Relaxed structures from a DFT study of Al on Se's site in free-standing monolayer 2H-MoSe2

They can include metastable forms and reference structures, such as a clean host or a free molecule. Learned potentials proposed many of the starting structures, and made any amorphous part.

A slab (AlMo36Se71, charge +2, net moment 1 μB), relaxed in r2SCAN+rVV10:
108
Lattice="19.822 0 0 -9.911 17.1663 0 0 0 19" pbc="T T F"
Se 0.001 1.905 7.52
Se 3.298 1.925 7.592
Se 6.606 1.914 7.648
Se 13.218 1.914 7.648
Se 16.526 1.925 7.592
Se -1.665 4.768 7.614
Se 1.667 4.769 7.614
Se -8.293 16.205 7.6
Se -4.967 16.212 7.642
Se 4.968 16.212 7.642
Se 8.295 16.205 7.6
Se 9.912 1.912 7.658
Se 4.96 4.776 7.655
Se 8.262 4.772 7.659
Se 11.562 4.772 7.659
Se 14.864 4.776 7.655
Se -3.314 7.62 7.664
Se 0.001 7.616 7.668
Se 3.316 7.621 7.664
Se 6.614 7.631 7.664
Se 9.912 7.631 7.665
Se 13.21 7.631 7.664
Se -4.962 10.486 7.665
Se -1.655 10.48 7.661
Se 1.657 10.48 7.661
Se 4.963 10.486 7.664
Se 8.263 10.488 7.663
Se 11.561 10.488 7.663
Se -6.618 13.348 7.653
Se -3.309 13.346 7.654
Se 0.001 13.346 7.657
Se 3.31 13.346 7.654
Se 6.62 13.348 7.652
Se 9.912 13.345 7.653
Se -1.654 16.214 7.651
Se 1.656 16.214 7.65
Mo 0.001 0.061 9.229
Mo -1.584 2.836 9.209
Mo 1.586 2.838 9.207
Mo 3.249 0.026 9.264
Mo 6.594 0.007 9.302
Mo 9.912 0.001 9.31
Mo 13.229 0.007 9.302
Mo 16.575 0.025 9.264
Mo 4.929 2.859 9.296
Mo 8.253 2.864 9.316
Mo 11.571 2.864 9.316
Mo 14.894 2.859 9.296
Mo 0.001 5.666 9.299
Mo 3.3 5.702 9.315
Mo 6.611 5.722 9.321
Mo 9.912 5.722 9.322
Mo 13.213 5.722 9.321
Mo 16.524 5.701 9.315
Mo -1.657 8.567 9.321
Mo 1.659 8.566 9.321
Mo 4.962 8.577 9.326
Mo 8.262 8.583 9.326
Mo 11.562 8.583 9.326
Mo 14.862 8.577 9.326
Mo -3.307 11.44 9.318
Mo 0.001 11.434 9.316
Mo 3.309 11.44 9.318
Mo 6.616 11.447 9.321
Mo 9.912 11.446 9.321
Mo 13.207 11.447 9.321
Mo -8.271 14.323 9.306
Mo -4.97 14.307 9.306
Mo -1.657 14.306 9.31
Mo 1.659 14.306 9.31
Mo 4.972 14.307 9.306
Mo 8.273 14.323 9.306
Se 3.219 1.903 10.919
Se 16.604 1.903 10.919
Se -4.998 16.233 10.94
Se 4.999 16.233 10.939
Se -8.305 16.28 10.926
Se 8.307 16.279 10.926
Se 6.585 1.906 10.963
Se 9.912 1.906 10.97
Se 13.239 1.906 10.963
Se -1.623 4.725 10.988
Se 1.626 4.726 10.987
Se 4.962 4.755 10.968
Se 8.261 4.764 10.98
Se 11.563 4.764 10.98
Se 14.862 4.755 10.968
Se -3.306 7.616 10.978
Se 0.001 7.599 10.964
Se 3.308 7.616 10.977
Se 6.612 7.627 10.985
Se 9.912 7.628 10.985
Se 13.211 7.627 10.986
Se -4.96 10.493 10.979
Se -1.653 10.483 10.975
Se 1.655 10.483 10.975
Se 4.961 10.494 10.979
Se 8.262 10.494 10.984
Se 11.562 10.494 10.984
Se -6.618 13.368 10.969
Se -3.313 13.359 10.968
Se 0.001 13.352 10.967
Se 3.314 13.359 10.968
Se 6.62 13.368 10.969
Se 9.912 13.362 10.971
Se -1.662 16.217 10.964
Se 1.664 16.217 10.963
Al 0.003 2.741 11.48

A slab (AlMo36Se71, charge +2, net moment 1 μB), relaxed in r2SCAN+rVV10:
108
Lattice="19.822 0 0 -9.911 17.1663 0 0 0 19" pbc="T T F"
Se 3.343 1.9 7.735
Se 16.48 1.899 7.736
Se 0 1.925 7.779
Se 6.624 1.906 7.792
Se 9.912 1.906 7.798
Se 13.199 1.906 7.794
Se -1.657 4.792 7.822
Se 1.658 4.791 7.822
Se 4.961 4.789 7.822
Se 8.264 4.786 7.812
Se 11.559 4.786 7.813
Se 14.862 4.79 7.823
Se 6.614 7.65 7.844
Se 13.209 7.649 7.845
Se 9.912 7.652 7.84
Se -3.311 13.332 7.837
Se 0 13.324 7.835
Se 3.312 13.332 7.837
Se -6.628 13.356 7.85
Se 6.629 13.356 7.85
Se -8.303 16.222 7.82
Se -4.964 16.198 7.814
Se -1.652 16.195 7.806
Se 1.653 16.195 7.806
Se 4.964 16.198 7.815
Se 8.304 16.222 7.821
Se -3.315 7.619 7.864
Se 0 7.599 7.886
Se 3.316 7.619 7.863
Se -4.967 10.49 7.86
Se -1.656 10.465 7.861
Se 1.657 10.465 7.861
Se 4.967 10.491 7.86
Se 8.267 10.506 7.858
Se 11.557 10.506 7.858
Se 9.911 13.364 7.863
Mo 3.278 0.031 9.449
Mo 16.545 0.03 9.45
Mo 1.723 2.833 9.392
Mo 18.098 2.834 9.391
Mo 4.961 2.857 9.447
Mo 14.861 2.857 9.449
Mo 6.608 0.002 9.457
Mo 13.215 0.002 9.458
Mo 0.001 0.08 9.469
Mo 8.263 2.865 9.458
Mo 11.56 2.865 9.459
Mo 0.001 5.671 9.536
Mo 3.313 5.699 9.504
Mo 6.619 5.729 9.485
Mo 9.912 5.73 9.48
Mo 13.204 5.729 9.487
Mo 16.51 5.699 9.506
Mo -1.658 8.556 9.528
Mo 1.659 8.556 9.528
Mo 4.965 8.581 9.519
Mo 8.264 8.593 9.51
Mo 11.559 8.593 9.51
Mo 14.857 8.581 9.52
Mo -3.308 11.435 9.512
Mo 0 11.425 9.51
Mo 3.309 11.435 9.512
Mo 6.618 11.455 9.518
Mo 9.912 11.458 9.524
Mo 13.205 11.456 9.518
Mo -8.268 14.336 9.515
Mo -4.963 14.304 9.49
Mo -1.655 14.298 9.482
Mo 1.655 14.298 9.482
Mo 4.964 14.304 9.491
Mo 8.269 14.335 9.516
Mo 0 17.162 9.458
Se 3.316 1.899 11.111
Se 6.613 1.906 11.112
Se 9.911 1.904 11.115
Se 13.21 1.906 11.114
Se 16.507 1.898 11.112
Se 4.988 4.746 11.134
Se 14.835 4.746 11.135
Se 8.27 4.76 11.134
Se 11.553 4.759 11.135
Se 0 13.354 11.146
Se -4.969 16.233 11.115
Se -1.653 16.218 11.122
Se 1.654 16.218 11.123
Se 4.97 16.233 11.116
Se -8.278 16.294 11.134
Se 8.28 16.293 11.134
Se -1.661 4.733 11.24
Se 1.664 4.735 11.236
Se -3.32 7.61 11.176
Se 0.001 7.607 11.182
Se 3.322 7.61 11.175
Se 6.621 7.623 11.166
Se 9.911 7.624 11.161
Se 13.201 7.623 11.167
Se -4.963 10.496 11.175
Se -1.655 10.481 11.175
Se 1.656 10.481 11.174
Se 4.964 10.495 11.174
Se 8.262 10.497 11.179
Se 11.561 10.497 11.179
Se -6.608 13.376 11.167
Se -3.304 13.36 11.152
Se 3.305 13.36 11.153
Se 6.609 13.375 11.167
Se 9.912 13.373 11.179
Al 0 2.864 11.265

A slab (AlMo36Se71, charge +2, net moment 1 μB), relaxed in r2SCAN+rVV10:
108
Lattice="19.822 0 0 -9.911 17.1663 0 0 0 19" pbc="T T F"
Se -0.003 1.915 7.521
Se 3.311 1.926 7.612
Se 16.529 1.948 7.603
Se -1.676 4.747 7.603
Se 1.663 4.76 7.591
Se -0.006 7.625 7.642
Se 3.308 7.63 7.646
Se 1.651 10.494 7.649
Se 3.307 13.361 7.65
Se 6.614 13.357 7.646
Se -8.267 16.207 7.611
Se 4.962 16.23 7.644
Se 8.277 16.217 7.592
Se 6.606 1.928 7.662
Se 9.912 1.922 7.664
Se 13.218 1.926 7.655
Se 4.963 4.774 7.653
Se 8.264 4.778 7.662
Se 11.563 4.778 7.663
Se 14.862 4.777 7.655
Se -3.312 7.627 7.653
Se 6.612 7.635 7.656
Se 9.913 7.634 7.663
Se 13.212 7.634 7.662
Se -4.962 10.492 7.662
Se -1.659 10.494 7.653
Se 4.959 10.495 7.655
Se 8.261 10.493 7.656
Se 11.562 10.491 7.66
Se -6.62 13.353 7.66
Se -3.313 13.359 7.658
Se -0.004 13.361 7.656
Se 9.915 13.352 7.652
Se -4.967 16.226 7.665
Se -1.658 16.228 7.66
Se 1.652 16.227 7.654
Mo 0.013 0.075 9.207
Mo -1.599 2.837 9.232
Mo 1.599 2.821 9.207
Mo 3.255 0.034 9.296
Mo 6.596 0.02 9.318
Mo 9.91 0.012 9.318
Mo 13.224 0.019 9.308
Mo 16.569 0.042 9.266
Mo 4.935 2.873 9.312
Mo 8.257 2.875 9.324
Mo 11.57 2.873 9.322
Mo 14.889 2.869 9.309
Mo -3.294 5.708 9.308
Mo -0.005 5.667 9.265
Mo 3.288 5.706 9.294
Mo 6.609 5.731 9.318
Mo 9.912 5.73 9.324
Mo 13.216 5.728 9.322
Mo -1.657 8.575 9.305
Mo 1.651 8.574 9.3
Mo 4.954 8.582 9.313
Mo 8.26 8.589 9.319
Mo 11.563 8.588 9.323
Mo 14.866 8.581 9.32
Mo -3.309 11.448 9.316
Mo -0.002 11.445 9.308
Mo 9.91 11.448 9.317
Mo 13.207 11.449 9.322
Mo 3.305 11.45 9.308
Mo 6.614 11.455 9.313
Mo -4.973 14.315 9.317
Mo -1.66 14.317 9.314
Mo 1.656 14.317 9.309
Mo 4.969 14.32 9.302
Mo 8.271 14.336 9.294
Mo 11.548 14.326 9.311
Se 16.6 1.921 10.929
Se -1.616 4.701 10.928
Se 1.607 4.703 10.919
Se -0.003 7.589 10.939
Se 4.995 16.245 10.941
Se 8.3 16.293 10.919
Se 3.253 1.911 10.986
Se 6.597 1.923 10.975
Se 9.916 1.917 10.979
Se 13.235 1.916 10.971
Se 4.947 4.786 10.966
Se 8.259 4.78 10.984
Se 11.566 4.776 10.984
Se 14.875 4.771 10.973
Se -3.295 7.618 10.969
Se 3.292 7.616 10.961
Se 6.605 7.639 10.977
Se 9.91 7.637 10.983
Se 13.217 7.634 10.983
Se -4.955 10.492 10.977
Se -1.65 10.485 10.967
Se 1.65 10.485 10.962
Se 4.955 10.497 10.968
Se 8.256 10.498 10.977
Se 11.559 10.495 10.982
Se -6.62 13.362 10.974
Se -3.311 13.36 10.973
Se 0 13.358 10.965
Se 3.313 13.365 10.963
Se 6.619 13.378 10.961
Se 9.898 13.359 10.965
Se -4.982 16.234 10.961
Se -1.658 16.224 10.974
Se 1.663 16.224 10.969
Se -8.282 16.264 10.986
Al 0.723 1.498 11.479

A slab (AlMo36Se71, net moment 3 μB), relaxed in r2SCAN+rVV10:
108
Lattice="19.822 0 0 -9.911 17.1663 0 0 0 19" pbc="T T F"
Se 0.001 1.907 7.683
Se 3.325 1.903 7.723
Se 16.5 1.904 7.725
Se -1.659 4.787 7.725
Se 1.658 4.788 7.723
Se -8.246 16.196 7.725
Se 8.245 16.197 7.724
Se 6.613 1.909 7.787
Se 9.911 1.909 7.799
Se 13.21 1.909 7.787
Se 4.96 4.77 7.784
Se 8.262 4.769 7.8
Se 11.562 4.769 7.8
Se 14.864 4.77 7.785
Se -3.308 7.633 7.787
Se 0 7.638 7.778
Se 3.309 7.633 7.786
Se 6.61 7.63 7.799
Se 9.911 7.629 7.804
Se 13.213 7.63 7.8
Se -4.957 10.489 7.8
Se -1.653 10.493 7.792
Se 1.653 10.493 7.792
Se 4.957 10.489 7.799
Se 8.26 10.488 7.799
Se 11.563 10.488 7.8
Se -6.607 13.345 7.788
Se -3.302 13.349 7.793
Se 3.302 13.349 7.792
Se 6.607 13.345 7.786
Se 9.912 13.347 7.784
Se 0 13.351 7.796
Se -4.948 16.208 7.779
Se -1.649 16.212 7.793
Se 1.649 16.212 7.792
Se 4.948 16.208 7.778
Mo -0.001 0.017 9.336
Mo -1.635 2.851 9.338
Mo 1.638 2.853 9.335
Mo 3.284 0.012 9.406
Mo 6.605 0.002 9.443
Mo 13.217 0.002 9.442
Mo 16.537 0.01 9.405
Mo 4.94 2.856 9.428
Mo 14.882 2.855 9.428
Mo -3.291 5.711 9.428
Mo 0 5.7 9.405
Mo 3.292 5.711 9.427
Mo -1.653 8.58 9.442
Mo 1.653 8.579 9.442
Mo -8.262 14.321 9.428
Mo -4.959 14.306 9.443
Mo 4.959 14.306 9.442
Mo 8.262 14.32 9.427
Mo 9.911 -0.001 9.453
Mo 8.256 2.861 9.454
Mo 11.567 2.861 9.454
Mo 6.605 5.72 9.452
Mo 9.911 5.721 9.46
Mo 13.218 5.72 9.452
Mo -4.953 8.579 9.455
Mo 4.954 8.579 9.454
Mo 8.259 8.583 9.46
Mo 11.564 8.583 9.46
Mo -6.609 11.447 9.455
Mo -3.303 11.444 9.453
Mo 0 11.442 9.451
Mo 3.304 11.444 9.452
Mo 6.609 11.447 9.454
Mo 9.911 11.447 9.452
Mo -1.654 14.306 9.452
Mo 1.653 14.306 9.451
Se 3.237 1.906 11.063
Se 6.586 1.908 11.099
Se 9.912 1.906 11.11
Se 13.237 1.907 11.099
Se 16.586 1.904 11.062
Se -1.616 4.711 11.063
Se 1.617 4.711 11.061
Se 4.938 4.758 11.091
Se 8.254 4.766 11.114
Se 11.569 4.765 11.114
Se 14.885 4.758 11.092
Se -3.293 7.61 11.1
Se 0 7.602 11.082
Se 3.293 7.61 11.098
Se 6.602 7.625 11.113
Se 9.911 7.629 11.117
Se 13.22 7.625 11.114
Se -4.955 10.49 11.111
Se -1.651 10.483 11.107
Se 1.651 10.483 11.106
Se 4.955 10.491 11.11
Se 8.26 10.496 11.113
Se 11.562 10.496 11.114
Se -6.619 13.37 11.1
Se -3.31 13.356 11.107
Se 0 13.351 11.108
Se 3.31 13.356 11.106
Se 6.618 13.37 11.098
Se 9.911 13.372 11.092
Se -4.979 16.226 11.082
Se -1.658 16.215 11.107
Se 1.659 16.215 11.106
Se 4.979 16.225 11.081
Se -8.292 16.273 11.063
Se 8.29 16.27 11.062
Al 0.012 1.904 11.317

A slab (AlMo36Se71, net moment 1 μB), relaxed in r2SCAN+rVV10:
108
Lattice="19.822 0 0 -9.911 17.1663 0 0 0 19" pbc="T T F"
Se 3.358 1.893 7.813
Se 16.473 1.889 7.804
Se -1.653 4.781 7.838
Se 1.668 4.826 7.809
Se -8.25 16.204 7.84
Se 8.219 16.179 7.803
Se 0.008 1.91 7.895
Se 6.628 1.906 7.858
Se 9.914 1.906 7.867
Se 13.201 1.906 7.859
Se 4.972 4.777 7.856
Se 8.272 4.772 7.866
Se 11.569 4.771 7.872
Se 14.87 4.769 7.875
Se -3.306 7.629 7.877
Se -0.003 7.634 7.871
Se 3.314 7.649 7.856
Se 6.618 7.637 7.865
Se 9.921 7.633 7.876
Se 13.22 7.631 7.881
Se -4.957 10.489 7.886
Se -1.658 10.489 7.877
Se 1.647 10.493 7.866
Se 4.956 10.493 7.866
Se 8.266 10.492 7.87
Se 11.568 10.492 7.881
Se -6.608 13.349 7.877
Se -3.309 13.348 7.878
Se -0.009 13.347 7.871
Se 3.292 13.344 7.86
Se 6.599 13.338 7.858
Se 9.914 13.352 7.874
Se -4.955 16.209 7.873
Se -1.653 16.207 7.868
Se 1.64 16.207 7.861
Se 4.935 16.2 7.853
Mo 3.3 0.024 9.512
Mo 6.612 0.003 9.523
Mo 14.863 2.843 9.513
Mo 18.088 2.843 9.46
Mo 1.756 2.927 9.453
Mo 4.974 2.859 9.505
Mo 8.266 2.863 9.523
Mo 11.564 2.86 9.526
Mo -3.291 5.718 9.525
Mo 0.022 5.709 9.509
Mo 3.312 5.74 9.503
Mo 6.62 5.729 9.518
Mo 9.918 5.723 9.529
Mo 13.218 5.72 9.533
Mo -4.951 8.579 9.542
Mo -1.654 8.581 9.533
Mo 1.658 8.587 9.521
Mo 4.962 8.588 9.522
Mo 8.264 8.587 9.528
Mo 11.568 8.585 9.538
Mo -6.608 11.448 9.542
Mo -3.304 11.444 9.539
Mo -0.002 11.441 9.53
Mo 3.3 11.443 9.523
Mo 6.607 11.443 9.524
Mo 9.911 11.446 9.532
Mo -8.257 14.316 9.525
Mo -4.96 14.304 9.534
Mo -1.656 14.305 9.531
Mo 1.647 14.302 9.523
Mo 4.947 14.294 9.514
Mo 8.242 14.307 9.512
Mo 9.849 17.099 9.462
Mo -0.003 17.163 9.524
Mo 3.291 17.164 9.515
Mo 6.605 17.161 9.492
Al 0.096 1.951 11.009
Se 3.313 1.921 11.174
Se 6.612 1.912 11.178
Se 9.913 1.905 11.182
Se 13.214 1.899 11.177
Se 16.521 1.877 11.171
Se -1.624 4.722 11.164
Se 1.669 4.775 11.174
Se 4.963 4.773 11.16
Se 8.263 4.77 11.181
Se 11.566 4.765 11.187
Se 14.875 4.754 11.176
Se -3.295 7.616 11.194
Se 0.008 7.617 11.172
Se 3.31 7.632 11.176
Se 6.611 7.631 11.181
Se 9.913 7.63 11.189
Se 13.218 7.624 11.195
Se -4.955 10.49 11.197
Se -1.649 10.487 11.192
Se 1.653 10.488 11.184
Se 4.955 10.492 11.18
Se 8.258 10.494 11.186
Se 11.56 10.494 11.195
Se 3.3 13.35 11.179
Se -6.615 13.364 11.194
Se -3.306 13.355 11.193
Se -0.001 13.351 11.184
Se 6.6 13.352 11.176
Se 9.903 13.363 11.175
Se -4.964 16.225 11.174
Se -1.654 16.214 11.185
Se 1.649 16.209 11.179
Se 4.952 16.209 11.158
Se 8.232 16.223 11.174
Se -8.288 16.256 11.166

A slab (AlMo36Se71, charge +1, net moment 2 μB), relaxed in r2SCAN+rVV10:
108
Lattice="19.822 0 0 -9.911 17.1663 0 0 0 19" pbc="T T F"
Se 0 1.92 7.629
Se 3.342 1.899 7.655
Se 6.624 1.906 7.732
Se 9.912 1.907 7.747
Se 13.199 1.906 7.733
Se 16.481 1.899 7.656
Se -1.661 4.791 7.686
Se 1.662 4.792 7.684
Se 4.964 4.779 7.741
Se 14.859 4.779 7.742
Se -8.3 16.223 7.731
Se -4.957 16.201 7.739
Se -1.65 16.203 7.746
Se 1.651 16.203 7.747
Se 4.957 16.201 7.74
Se 8.3 16.223 7.731
Se 8.264 4.776 7.753
Se 11.559 4.776 7.753
Se -3.313 7.625 7.764
Se 0 7.624 7.763
Se 3.314 7.625 7.763
Se 6.613 7.64 7.766
Se 9.912 7.641 7.77
Se 13.21 7.64 7.767
Se -4.964 10.491 7.775
Se -1.656 10.481 7.768
Se 1.656 10.482 7.768
Se 4.965 10.491 7.775
Se 8.264 10.499 7.778
Se 11.558 10.499 7.778
Se -3.308 13.342 7.761
Se 0 13.339 7.762
Se 3.309 13.342 7.761
Se -6.624 13.356 7.768
Se 6.624 13.356 7.768
Se 9.911 13.359 7.773
Mo 1.668 2.834 9.266
Mo 18.155 2.833 9.267
Mo 3.276 0.022 9.364
Mo 6.604 0.003 9.394
Mo 13.219 0.003 9.395
Mo 16.547 0.021 9.365
Mo 0.001 0.111 9.364
Mo 4.951 2.854 9.373
Mo 8.259 2.862 9.403
Mo 11.564 2.862 9.404
Mo 14.872 2.853 9.374
Mo 0.001 5.676 9.381
Mo 3.296 5.697 9.397
Mo 6.611 5.723 9.412
Mo 9.911 5.725 9.418
Mo 13.212 5.723 9.413
Mo 16.527 5.697 9.398
Mo -1.655 8.566 9.421
Mo 1.656 8.566 9.42
Mo 4.959 8.578 9.429
Mo 8.261 8.588 9.432
Mo 11.562 8.588 9.432
Mo 14.864 8.578 9.429
Mo -3.306 11.44 9.427
Mo 0 11.432 9.424
Mo 3.307 11.439 9.427
Mo -6.614 11.453 9.433
Mo 6.615 11.453 9.433
Mo 9.911 11.456 9.438
Mo -8.272 14.336 9.424
Mo -4.963 14.308 9.413
Mo -1.655 14.302 9.413
Mo 1.655 14.302 9.413
Mo 4.964 14.308 9.413
Mo 8.273 14.335 9.424
Mo 0 17.164 9.404
Se 3.26 1.907 11.009
Se 6.593 1.908 11.049
Se 13.229 1.908 11.05
Se 16.563 1.907 11.01
Se 4.955 4.748 11.049
Se -4.981 16.234 11.041
Se 4.981 16.234 11.042
Se -8.289 16.302 11.04
Se 8.291 16.301 11.04
Se 9.911 1.905 11.061
Se -1.617 4.684 11.056
Se 1.619 4.684 11.055
Se 14.868 4.748 11.05
Se 8.259 4.762 11.07
Se 11.564 4.762 11.07
Se -3.3 7.599 11.073
Se 0.001 7.588 11.058
Se 3.301 7.599 11.072
Se 6.609 7.622 11.084
Se 9.911 7.627 11.086
Se 13.214 7.622 11.085
Se -4.958 10.491 11.086
Se -1.652 10.477 11.081
Se 1.653 10.476 11.081
Se 4.958 10.49 11.086
Se 8.26 10.497 11.094
Se 11.563 10.497 11.094
Se -6.615 13.377 11.08
Se -3.308 13.358 11.074
Se 0 13.35 11.072
Se 3.309 13.357 11.075
Se 6.616 13.376 11.081
Se 9.911 13.376 11.09
Se -1.658 16.217 11.06
Se 1.659 16.217 11.06
Al 0.003 2.511 11.371

A slab (AlMo36Se71, charge +1, net moment 2 μB), relaxed in r2SCAN+rVV10:
108
Lattice="19.822 0 0 -9.911 17.1663 0 0 0 19" pbc="T T F"
Se -0.001 1.907 7.837
Se 3.334 1.904 7.806
Se 16.491 1.905 7.814
Se -1.665 4.793 7.814
Se 1.663 4.797 7.807
Se -8.243 16.187 7.809
Se 8.24 16.188 7.81
Se 6.618 1.911 7.863
Se 9.912 1.91 7.874
Se 13.207 1.911 7.867
Se 4.963 4.772 7.864
Se 8.264 4.771 7.872
Se 11.561 4.771 7.875
Se 14.86 4.772 7.87
Se -3.312 7.634 7.867
Se -0.001 7.633 7.866
Se 3.312 7.637 7.862
Se 6.612 7.631 7.872
Se 9.912 7.629 7.878
Se 13.211 7.63 7.876
Se -4.958 10.488 7.876
Se -1.654 10.491 7.869
Se 1.653 10.492 7.867
Se 4.958 10.489 7.873
Se 8.261 10.486 7.873
Se 11.563 10.486 7.875
Se -6.607 13.341 7.866
Se -3.304 13.348 7.868
Se 3.303 13.349 7.868
Se 6.605 13.341 7.864
Se 9.912 13.343 7.867
Se 0 13.351 7.872
Se -4.953 16.21 7.866
Se -1.649 16.213 7.868
Se 1.65 16.213 7.868
Se 4.953 16.211 7.867
Mo 1.691 2.884 9.441
Mo 9.91 17.122 9.444
Mo 3.278 0.015 9.496
Mo 6.608 0.005 9.522
Mo 9.911 0 9.529
Mo 13.214 0.005 9.524
Mo 16.543 0.013 9.5
Mo 4.952 2.856 9.511
Mo 8.258 2.864 9.531
Mo 11.565 2.864 9.533
Mo 14.871 2.856 9.517
Mo 18.137 2.88 9.452
Mo -3.298 5.721 9.518
Mo 0 5.693 9.498
Mo 3.298 5.722 9.511
Mo 6.611 5.723 9.528
Mo 9.911 5.722 9.535
Mo 13.212 5.723 9.533
Mo -1.657 8.581 9.524
Mo 1.657 8.581 9.521
Mo 4.958 8.581 9.529
Mo 8.26 8.583 9.534
Mo 11.563 8.582 9.536
Mo 14.865 8.58 9.534
Mo -3.304 11.443 9.53
Mo 0 11.441 9.527
Mo 3.304 11.444 9.528
Mo 6.61 11.443 9.531
Mo 9.911 11.44 9.531
Mo 13.212 11.443 9.533
Mo -8.257 14.311 9.515
Mo -4.96 14.301 9.523
Mo -1.655 14.307 9.527
Mo 1.654 14.306 9.527
Mo 4.96 14.301 9.523
Mo 8.256 14.309 9.514
Al 0.015 1.902 11.096
Se 3.28 1.903 11.164
Se 6.6 1.909 11.181
Se 9.911 1.907 11.188
Se 13.221 1.907 11.185
Se 16.542 1.902 11.169
Se -1.634 4.75 11.168
Se 1.638 4.75 11.163
Se 4.952 4.767 11.171
Se 8.257 4.768 11.191
Se 11.564 4.768 11.193
Se 14.87 4.766 11.178
Se -3.3 7.623 11.185
Se 0.002 7.61 11.164
Se 3.302 7.623 11.18
Se 6.607 7.628 11.19
Se 9.91 7.629 11.194
Se 13.215 7.628 11.194
Se -4.955 10.49 11.19
Se -1.651 10.486 11.186
Se 1.652 10.486 11.185
Se 4.956 10.49 11.186
Se 8.259 10.491 11.191
Se 11.562 10.491 11.193
Se -6.612 13.357 11.184
Se -3.308 13.354 11.186
Se 0 13.351 11.183
Se 3.307 13.353 11.185
Se 6.611 13.356 11.182
Se 9.911 13.355 11.174
Se -8.268 16.238 11.166
Se -4.973 16.223 11.163
Se -1.657 16.214 11.185
Se 1.655 16.214 11.186
Se 4.972 16.221 11.165
Se 8.267 16.233 11.165

A slab (AlMo36Se71, charge +1), relaxed in r2SCAN+rVV10:
108
Lattice="19.822 0 0 -9.911 17.1663 0 0 0 19" pbc="T T F"
Se 16.496 1.913 7.848
Se -1.668 4.856 7.767
Se -3.315 7.664 7.843
Se -6.582 13.323 7.843
Se -8.19 16.154 7.766
Se 8.251 16.187 7.846
Se -0.023 1.893 7.854
Se 3.262 1.927 7.888
Se 6.585 1.918 7.908
Se 9.902 1.915 7.912
Se 13.216 1.921 7.904
Se 1.649 4.723 7.886
Se 4.93 4.753 7.924
Se 8.235 4.762 7.914
Se 11.54 4.763 7.896
Se 14.843 4.77 7.87
Se 0.014 7.648 7.866
Se 3.302 7.604 7.907
Se 6.59 7.61 7.913
Se 9.888 7.615 7.895
Se 13.196 7.626 7.868
Se -4.951 10.492 7.854
Se -1.635 10.508 7.861
Se 1.672 10.498 7.89
Se 4.958 10.478 7.911
Se 8.243 10.472 7.894
Se 11.552 10.474 7.867
Se 6.619 13.344 7.903
Se 9.902 13.329 7.868
Se -3.28 13.357 7.861
Se 0.025 13.366 7.888
Se 3.327 13.361 7.906
Se -4.932 16.215 7.866
Se -1.635 16.227 7.891
Se 1.672 16.228 7.906
Se 4.986 16.23 7.922
Mo -1.694 3.005 9.43
Mo -9.811 17.052 9.428
Mo 6.61 0 9.546
Mo 1.558 2.811 9.536
Mo 14.884 2.874 9.541
Mo -0.033 5.71 9.5
Mo 13.201 5.728 9.536
Mo -3.31 5.753 9.492
Mo -1.658 8.596 9.512
Mo 1.654 8.585 9.545
Mo 11.554 8.577 9.535
Mo 14.859 8.59 9.514
Mo -3.296 11.448 9.516
Mo 0.01 11.45 9.537
Mo 9.91 11.428 9.534
Mo 13.217 11.433 9.513
Mo -8.235 14.282 9.491
Mo -4.947 14.293 9.511
Mo -1.642 14.31 9.537
Mo 8.28 14.311 9.539
Mo -6.634 17.142 9.5
Mo 9.92 0.005 9.562
Mo 13.236 0.019 9.566
Mo 16.579 0.034 9.551
Mo 4.915 2.843 9.573
Mo 8.241 2.859 9.571
Mo 11.563 2.867 9.566
Mo 3.268 5.696 9.573
Mo 6.586 5.709 9.578
Mo 9.896 5.716 9.562
Mo 4.945 8.568 9.571
Mo 8.247 8.572 9.561
Mo 3.313 11.449 9.561
Mo 6.613 11.439 9.564
Mo 1.672 14.316 9.558
Mo 4.983 14.314 9.565
Al -0.553 1.582 11.122
Se 3.211 1.858 11.187
Se 6.583 1.891 11.222
Se 9.908 1.909 11.223
Se 13.237 1.928 11.217
Se 16.59 1.95 11.232
Se 1.563 4.716 11.189
Se 4.923 4.749 11.234
Se -1.669 4.818 11.168
Se 8.248 4.763 11.23
Se 11.563 4.778 11.214
Se 14.873 4.799 11.176
Se -3.31 7.646 11.166
Se -0.016 7.623 11.169
Se 3.278 7.616 11.221
Se 6.597 7.622 11.23
Se 9.911 7.629 11.211
Se 13.216 7.639 11.186
Se -4.951 10.492 11.172
Se -1.653 10.493 11.18
Se 1.649 10.493 11.206
Se 4.956 10.486 11.222
Se 8.268 10.485 11.213
Se 11.572 10.486 11.186
Se -6.596 13.337 11.165
Se -3.302 13.349 11.18
Se 9.941 13.34 11.174
Se 0.006 13.354 11.199
Se 3.321 13.361 11.219
Se 6.637 13.359 11.216
Se -8.226 16.17 11.167
Se -4.969 16.201 11.17
Se -1.651 16.208 11.206
Se 1.669 16.222 11.22
Se 4.999 16.237 11.206
Se 8.33 16.248 11.231
